Relaxed structures: amorphous Si70La25Zr5 oxide

A learned potential made each cell by melting and quenching, and DFT then relaxed it at 0 K.

A cell of the glass, with its volume free (La8O64Si24Zr2), relaxed in r2SCAN+rVV10:
98
Lattice="11.2595 0 0 0 11.2595 0 0 0 11.2595" pbc="T T T"
Zr 8.488 5.812 0.298
O 1.989 5.756 0.4
O 5.634 10.784 0.418
Si 10.228 10.69 0.635
O 10.622 5.74 0.699
Si 3.465 6.315 0.712
O 10.549 1.162 0.919
O 5.504 2.013 0.994
La 7.178 9.022 1.146
O 9.852 9.021 1.106
O 0.575 10.243 1.078
Si 8.929 1.419 1.247
O 7.102 6.84 1.194
O 8.667 11.059 1.225
Si 0.18 8.637 1.256
O 4.137 4.995 1.417
La 1.979 0.96 1.459
Si 5.383 0.56 1.681
O 3.625 7.632 1.65
O 1.983 3.226 1.771
O 8.657 4.842 2.013
La 6.552 3.812 2.303
O 3.936 0.246 2.374
O 8.675 2.333 2.494
La 10.712 3.909 2.46
Si 3.121 4.132 2.455
O 0.62 8.029 2.668
O 6.337 0.233 2.977
O 5.699 8.792 2.97
Si 4.25 8.08 3.108
O 2.228 5.265 3.251
O 0.739 0.998 3.414
O 4.192 3.415 3.43
O 3.452 9.273 3.859
O 4.234 6.732 4.029
Zr 4.999 10.529 4.239
O 10.792 4.91 4.348
Si 0.597 8.24 4.3
Si 2.802 6.112 4.522
O 0.582 9.819 4.613
Si 0.414 0.185 4.737
O 6.801 4.029 4.658
O 1.813 7.337 4.899
O 10.545 7.548 4.933
O 10.17 0.537 5.287
O 3.967 0.722 5.403
Si 10.299 6.003 5.415
O 8.66 5.964 5.475
La 4.616 3.265 5.744
Si 7.474 4.954 5.783
O 3.014 5.133 5.774
O 5.83 9.737 5.881
O 1.378 0.67 5.975
O 6.175 5.761 6.361
Si 2.86 0.371 6.522
O 8.137 10.619 6.453
Si 9.429 0.239 6.685
O 6.281 1.979 6.666
O 11.002 5.6 6.827
O 8.086 3.981 7.005
Si 6.834 9.919 7.136
O 2.975 10.143 7.125
O 8.968 1.662 7.42
Si 7.538 2.49 7.449
O 10.469 10.771 7.686
O 3.076 1.421 7.785
O 7.431 8.513 7.793
Si 5.603 5.815 7.876
O 4.644 4.55 8.049
La 2.335 5.773 7.957
O 4.667 7.181 8.11
O 1.869 7.924 8.11
La 10.609 3.933 8.284
O 6.224 10.801 8.348
Si 2.419 9.351 8.436
O 1.72 3.506 8.564
O 6.892 6.113 8.841
O 0.483 1.395 9.024
Si 2.056 1.997 8.994
O 7.067 2.636 9.035
Si 11.228 11.079 9.063
Si 7.404 7.656 9.161
O 1.356 10.288 9.219
O 0.425 5.686 9.526
O 3.711 9.267 9.488
Si 4.624 7.938 9.577
La 5.211 0.862 9.792
O 9.139 4.134 10.036
O 6.129 8.328 10.044
O 8.61 7.529 10.187
O 2.854 1.575 10.326
O 10.212 10.722 10.256
Si 7.807 3.274 10.353
O 4.046 6.75 10.517
Si 0.571 6.237 11.013
O 8.17 1.923 11.159
O 6.936 4.324 11.192
O 0.703 7.864 11.21

A cell of the glass, with its volume free (La10O67Si25Zr), relaxed in r2SCAN+rVV10:
103
Lattice="11.3588 0 0 0 11.3588 0 0 0 11.3588" pbc="T T T"
La 5.16 10.683 0.075
O 0.386 6.648 0.319
O 2.954 1.052 0.488
O 2.864 3.71 0.675
O 8.575 6.668 0.743
O 8.716 4.066 0.9
Si 8.667 0.205 0.962
Si 4.433 7.096 1.284
Si 3.289 2.411 1.449
O 1.303 9.794 1.365
O 9.881 10.572 1.39
O 7.204 11.051 1.416
O 11.2 3.138 1.603
O 6.06 7.169 1.556
O 3.835 8.637 1.641
O 9.135 1.606 1.731
La 0.453 0.683 1.804
O 4.896 2.382 1.783
La 1.53 5.076 1.827
La 10.692 8.274 1.831
Si 9.622 3.162 1.896
Si 7.601 7.074 2.024
O 3.889 5.911 2.199
Si 2.338 8.971 2.315
O 8.293 8.44 2.451
O 1.575 7.564 2.613
O 2.291 2.067 2.69
O 7.771 5.851 3.13
Si 5.361 2.301 3.367
O 9.412 3.783 3.411
O 10.402 6.318 3.458
O 5.238 0.664 3.558
O 2.498 9.937 3.618
La 7.367 10.061 3.817
O 6.74 2.938 3.881
Si 9.189 5.348 3.865
O 1.69 4.803 4.147
La 5.259 5.441 4.121
O 4.256 3.147 4.223
O 0.053 9.138 4.343
O 0.351 0.847 4.398
O 3.74 7.404 4.521
O 6.296 7.738 4.453
O 8.909 0.572 4.56
O 5.024 9.897 4.789
La 2.107 2.804 4.968
La 1.437 6.948 5.011
Si 4.803 0.134 5.065
Si 4.948 8.276 5.119
O 8.783 9.05 5.218
O 3.239 0.487 5.323
Si 10.326 0.756 5.296
Zr 1.593 10.546 5.293
O 8.852 5.233 5.488
Si 10.299 9.168 5.535
O 5.971 0.735 5.979
La 7.69 2.213 6.018
O 10.716 10.685 6.135
O 4.815 5.251 6.328
O 2.282 9.007 6.43
O 10.192 1.845 6.455
O 10.877 8.118 6.649
O 4.84 8.223 6.739
O 10.993 5.209 7.013
Si 9.386 5.407 7.028
O 2.062 6.21 7.061
O 1.518 0.204 7.308
O 1.645 3.617 7.429
Si 3.574 8.922 7.442
O 4.034 10.502 7.538
O 3.573 1.85 7.701
Si 1.111 5.169 7.74
O 8.993 6.811 7.747
Si 3.015 0.319 7.937
O 8.693 4.194 7.879
Si 4.962 5.141 7.903
O 6.217 4.073 8.096
Si 10.05 8.031 8.097
O 8.222 0.915 8.158
Si 2.835 3.1 8.447
O 9.598 9.504 8.474
La 10.453 0.233 8.551
O 3.776 4.347 8.707
O 5.262 6.461 8.793
O 3.342 8.257 8.895
Si 7.512 4.089 9.036
O 11.034 7.511 9.273
O 1.019 5.283 9.361
O 2.915 0.047 9.563
Si 7.574 1.132 9.622
O 2.093 2.519 9.741
Si 4.59 7.589 9.756
O 7.685 2.741 9.872
O 6.115 0.604 9.954
O 7.487 5.245 10.163
Si 11.347 6.217 10.194
O 10.018 5.288 10.321
O 5.492 8.805 10.301
Si 2.049 1.081 10.464
O 8.706 0.486 10.681
O 0.525 0.667 10.694
O 4.032 6.826 11.095
Si 8.698 5.299 11.233

A cell of the glass, with its volume free (La8O64Si24Zr2), relaxed in r2SCAN+rVV10:
98
Lattice="11.1588 0 0 0 11.1588 0 0 0 11.1588" pbc="T T T"
O 0.579 7.772 0.389
O 4.802 10.368 0.423
O 8.386 2.512 0.562
O 2.971 2.801 0.564
Si 2.698 4.429 0.608
O 8.376 7.701 0.673
Si 6.185 11.119 0.73
O 1.554 0.553 1.054
O 10.822 3.185 1.092
O 7.419 10.2 1.136
La 10.698 5.946 1.342
Si 8.472 9.071 1.624
O 9.946 9.638 1.685
La 0.942 9.72 1.941
O 5.896 0.892 2.068
O 2.861 4.717 2.221
Si 10.765 2.805 2.635
La 4.794 3.066 2.737
O 0.575 7.275 3.079
O 8.008 8.609 3.121
O 0.179 1.378 3.19
O 9.255 2.854 3.163
O 0.534 4.024 3.309
O 6.743 3.828 3.401
Si 5.855 0.347 3.64
O 8.972 5.469 3.605
O 5.75 9.891 3.644
Si 2.105 4.327 3.671
Si 8.289 3.98 3.813
O 4.608 1.136 4.224
O 2.975 3.142 4.259
Si 6.916 8.911 4.253
O 7.208 0.894 4.351
O 2.235 5.69 4.507
Si 1.114 6.872 4.545
Si 11.034 0.671 4.609
O 0.93 10.552 4.621
O 9.613 11.096 4.617
O 6.296 7.533 4.771
O 1.969 8.164 5.152
Si 8.21 0.115 5.38
O 8.546 3.797 5.424
O 7.523 9.785 5.509
O 0.009 6.338 5.578
Zr 9.2 5.849 5.731
O 0.064 1.704 5.812
Si 1.421 9.554 5.837
Si 6.188 6.962 6.303
La 3.644 1.438 6.452
O 7.255 5.808 6.516
O 4.744 6.18 6.462
O 9.043 7.784 6.469
O 2.679 10.185 6.586
O 8.3 0.782 6.812
O 4.834 3.53 6.773
O 0.249 9.021 6.813
La 7.185 2.89 7.11
O 5.617 0.952 7.338
O 5.916 8.232 7.266
Si 0.32 1.867 7.438
O 1.767 2.597 7.503
Si 4.475 4.908 7.486
Si 10.069 8.41 7.512
O 9.621 5.142 7.62
La 3.491 8.075 7.621
O 0.261 0.336 7.973
O 3.009 5.299 7.965
La 6.737 10.261 8.198
O 10.44 2.788 8.259
O 9.434 9.723 8.305
La 1.038 4.627 8.725
O 10.419 7.302 8.692
O 5.463 4.991 8.838
Si 9.447 5.98 8.979
O 4.289 9.767 9.012
O 1.904 7.544 9.136
Si 10.52 10.721 9.085
O 7.879 2.847 9.314
O 8.023 6.561 9.394
O 0.363 9.721 9.852
O 9.75 0.589 10.041
O 6.814 8.84 10.026
O 3.092 0.672 10.126
O 0.936 2.304 10.177
O 10.046 5.022 10.168
Si 1.304 8.46 10.286
Zr 9.973 2.577 10.376
Si 3.688 10.327 10.386
Si 5.449 5.049 10.466
Si 7.309 7.447 10.56
O 6.462 0.999 10.658
Si 7.156 2.505 10.714
O 3.952 5.135 11.044
O 2.559 9.301 11.023
Si 2.053 1.544 11.069
O 6.011 3.628 11.094
O 1.375 5.024 11.146
O 6.191 6.352 11.069

A cell of the glass, with its volume free (La8O64Si24Zr2), relaxed in r2SCAN+rVV10:
98
Lattice="11.1811 0 0 0 11.1811 0 0 0 11.1811" pbc="T T T"
O 10.751 7.35 0.049
O 11.015 4.651 0.121
O 6.042 5.623 0.229
Si 10.322 0.159 0.259
Si 10.051 5.898 0.425
Si 0.521 8.647 0.44
O 6.297 10.132 0.491
O 3.52 5.068 1.049
O 10.963 10.013 0.963
Si 7.652 10.758 1.034
O 7.639 7.565 1.089
O 2.203 1.298 1.208
Si 8.652 2.181 1.287
Si 5.076 4.956 1.329
O 10.061 1.329 1.42
La 1.807 3.625 1.444
Si 3.431 0.336 1.522
O 5.551 3.388 1.504
O 1.482 8.119 1.63
O 7.547 1.06 1.748
O 9.624 5.857 1.981
O 8.163 9.807 2.236
O 4.69 1.001 2.301
O 8.735 3.403 2.277
O 3.046 10.128 2.289
Si 7.644 8.277 2.506
Si 5.071 2.505 2.794
O 5.522 5.685 2.765
Si 2.485 8.694 2.765
Si 9.732 4.545 2.936
O 3.663 7.622 3.018
O 0.091 4.139 3.083
O 6.188 8.221 3.162
O 3.66 3.22 3.29
Si 5.095 7.081 3.515
O 8.787 7.777 3.506
O 6.144 2.587 3.991
La 8.893 0.187 4.169
O 1.633 8.736 4.158
O 9.109 4.741 4.399
O 6.792 10.955 4.468
Si 3.275 3.07 4.946
O 1.685 3.111 4.975
Si 9.217 7.612 5.034
O 5.189 6.668 5.057
O 10.812 7.089 5.053
O 10.944 0.62 5.157
La 6.814 4.597 5.17
O 3.95 1.657 5.33
Si 1.042 7.921 5.407
O 9.353 9.167 5.636
Zr 5.817 0.963 5.666
La 0.144 4.432 5.687
O 3.912 4.383 5.693
O 8.029 1.608 5.84
O 8.182 6.772 5.885
O 1.988 6.802 6.101
O 0.598 8.948 6.6
Si 11.105 0.924 6.709
Zr 4.04 6.252 6.737
O 6.076 2.721 6.915
O 5.186 10.678 6.87
O 10.242 2.373 6.98
O 8.402 4.102 7.024
Si 10.225 9.38 7.037
Si 8.565 2.502 7.055
O 4.586 8.034 7.367
O 5.727 5.24 7.505
O 10.188 10.918 7.471
O 1.213 1.134 7.612
O 1.382 3.908 7.67
Si 4.463 9.588 7.815
Si 5.508 3.708 8.047
O 9.872 8.292 8.143
O 2.896 9.829 8.09
La 8.372 6.359 8.18
O 8.298 1.874 8.547
O 3.996 3.308 8.459
O 10.62 5.593 8.463
O 2.957 5.716 8.559
Si 2.598 4.107 8.716
La 0.966 7.255 8.652
La 10.904 3.329 9.298
O 5.228 9.834 9.269
O 6.439 3.542 9.389
La 2.041 0.165 9.458
O 6.982 7.366 9.653
Si 7.274 2.217 9.757
O 6.264 1.005 10.101
O 1.97 3.465 10.085
O 11.083 0.865 10.243
O 1.264 9.028 10.251
Si 5.451 10.816 10.476
O 8.654 5.762 10.745
O 8.327 2.613 10.947
Si 7.229 6.628 11.018
O 8.782 10.878 11.059
O 4 11.158 11.156

A cell of the glass, with its volume free (La8O64Si24Zr2), relaxed in r2SCAN+rVV10:
98
Lattice="11.0605 0 0 0 11.0605 0 0 0 11.0605" pbc="T T T"
La 5.228 1.725 0.095
Si 8.383 2.332 0.12
O 1.321 8.009 0.082
O 10.692 6.191 0.622
O 5.869 7.613 0.554
La 3.276 9.45 0.632
O 1.23 2.731 0.657
O 0.967 10.513 0.679
Si 7.188 8.485 0.837
O 3.243 0.949 1.223
O 8.446 7.594 1.27
La 8.389 5.1 1.414
O 3.502 3.613 1.501
La 10.624 8.61 1.618
Si 2.483 2.264 1.666
O 8.434 2.575 1.691
O 6.034 4.865 1.901
O 6.861 9.577 2.016
O 9.326 10.634 2.095
La 1.158 5.063 2.24
O 5.859 1.939 2.261
O 10.327 4.104 2.428
Si 4.571 4.564 2.413
O 3.648 5.887 2.769
O 3.091 8.44 2.789
La 10.24 1.856 2.975
Si 8.083 10.112 2.954
O 1.758 2.31 3.108
O 10.818 6.915 3.196
Si 5.771 2.573 3.698
Si 3.727 7.272 3.668
O 4.6 3.702 3.824
O 8.64 8.85 3.865
O 7.521 0.162 3.989
O 8.656 5.422 4.149
O 5.296 7.561 4.125
O 7.13 3.205 4.343
Si 10.133 6.168 4.428
O 10.809 0.296 4.617
O 5.245 1.336 4.695
O 0.22 5.074 4.845
Si 6.366 0.25 5.118
O 2.953 6.913 5.077
Si 8.115 4.187 5.159
O 9.486 3.252 5.283
La 2.571 1.323 5.429
Si 8.778 8.448 5.444
O 5.586 9.912 5.365
Si 5.745 8.283 5.497
O 9.781 7.203 5.62
O 0.943 2.726 5.927
Si 10.913 3.845 5.891
O 7.28 8.07 5.97
Si 10.458 10.924 6.106
O 9.425 9.666 6.254
O 7.075 0.725 6.455
O 7.596 4.764 6.55
Si 3.208 7.17 6.681
O 4.741 7.855 6.704
O 3.72 2.49 6.829
O 0.849 10.585 6.773
O 9.721 0.994 7.009
O 10.564 4.681 7.207
O 2.13 8.275 7.172
O 3.339 10.622 7.349
Si 8.2 1.123 7.553
O 3.106 5.883 7.636
Si 1.989 9.812 7.646
O 7.993 2.546 8.181
Si 4.486 2.568 8.214
O 5.295 3.995 8.372
La 5.362 10.035 8.515
O 7.956 10.869 8.547
Zr 7.309 4.48 8.576
O 5.378 1.323 8.684
Si 10.618 4.982 8.771
O 0.34 6.387 9.086
O 1.529 9.831 9.217
O 0.621 3.821 9.338
O 6.695 6.343 9.341
Zr 3.209 4.861 9.372
O 9.166 4.971 9.408
O 3.414 2.853 9.493
O 4.478 8.067 9.539
O 0.805 1.154 9.622
O 10.033 10.286 10.117
Si 8.441 10.582 10.063
Si 5.424 6.909 10.165
Si 0.57 10.714 10.203
Si 0.414 2.548 10.315
O 7.596 9.287 10.512
O 7.336 3.425 10.601
O 4.548 5.603 10.55
Si 0.81 6.578 10.639
O 4.922 10.572 10.648
O 9.91 2.435 10.654
O 7.873 0.805 10.884
O 1.986 5.486 10.906

A cell of the glass, with its volume free (La10O65Si24Zr), relaxed in r2SCAN+rVV10:
100
Lattice="11.2402 0 0 0 11.2402 0 0 0 11.2402" pbc="T T T"
O 1.677 4.716 0.221
O 10.426 5.888 0.191
O 6.077 4.625 0.29
O 3.785 9.613 0.496
O 5.674 0.549 0.674
O 5.96 7.255 0.753
Si 9.731 11.062 0.814
Si 2.186 9.814 0.934
Si 10.002 2.703 1.099
Si 0.34 5.188 1.057
O 10.317 9.651 1.26
O 8.221 11.239 1.349
O 2.007 0.037 1.433
O 10.52 1.162 1.437
Si 6.047 5.78 1.441
O 8.528 3.017 1.516
O 11.075 3.801 1.802
La 9.287 7.74 1.849
Si 6.706 11.218 1.802
La 1.895 2.181 2.011
O 0.676 6.389 2.109
O 2.08 8.716 2.141
O 4.616 5.561 2.187
O 6.248 9.776 2.27
O 7.324 5.724 2.4
O 6.513 1.086 2.994
Si 1.425 7.502 3.023
O 3.905 1.922 3.097
O 2.428 4.265 3.137
Si 3.533 5.374 3.355
La 4.452 9.139 3.364
La 7.73 3.573 3.584
O 2.842 6.877 3.611
O 8.667 8.871 3.774
Si 5.135 1.256 3.859
O 1.013 1.671 4.064
O 0.408 8.011 4.1
O 9.673 2.402 4.429
O 10.377 10.969 4.439
O 5.573 7.591 4.542
O 4.641 11.172 4.644
Si 10.827 1.296 4.727
O 4.225 5.15 4.809
O 8.751 5.358 4.773
O 5.673 2.434 4.856
Si 9.213 9.918 4.905
La 2.978 3.072 5.447
La 7.771 7.221 5.477
O 7.964 10.828 5.464
O 3.321 8.793 5.762
Zr 4.225 6.934 5.893
O 9.639 8.898 6.111
O 11.049 1.402 6.371
O 7.455 3.335 6.376
La 9.719 3.989 6.381
O 1.123 4.069 6.443
La 0.74 8.533 6.373
Si 6.075 2.54 6.494
O 2.414 6.415 6.74
O 2.483 1.357 6.894
Si 7.155 10.79 6.874
O 6.267 0.95 6.989
O 11.054 6.222 7.047
O 5.767 6.305 7.004
O 6.083 9.603 6.96
La 3.944 10.694 6.996
O 4.704 3.078 7.085
Si 1.235 5.436 7.269
Si 1.002 0.939 7.415
O 1.178 10.573 7.499
O 8.214 6.033 7.763
O 8.237 10.728 8.106
Si 6.68 5.845 8.259
O 9.27 1.855 8.633
O 10.347 4.169 8.663
O 0.625 1.808 8.773
O 0.798 7.991 8.755
O 6.337 4.405 8.928
O 1.532 5.202 8.879
Si 10.553 2.679 9.222
La 10.054 6.536 9.228
O 3.402 9.061 9.197
Si 8.566 0.546 9.274
O 6.324 6.891 9.432
O 4.622 0.031 9.637
Si 1.968 8.356 9.757
O 7.152 1.063 9.859
O 3.915 4.846 10.014
Si 5.348 4.114 10.18
Si 2.442 5.427 10.187
O 5.013 2.541 10.304
O 5.988 9.239 10.336
Si 4.471 9.756 10.275
Si 5.66 1.083 10.406
O 9.56 11.209 10.42
O 2.507 7.012 10.521
Si 6.725 7.826 10.67
O 10.496 2.824 10.811
O 8.318 7.853 10.878
O 1.361 9.359 10.87
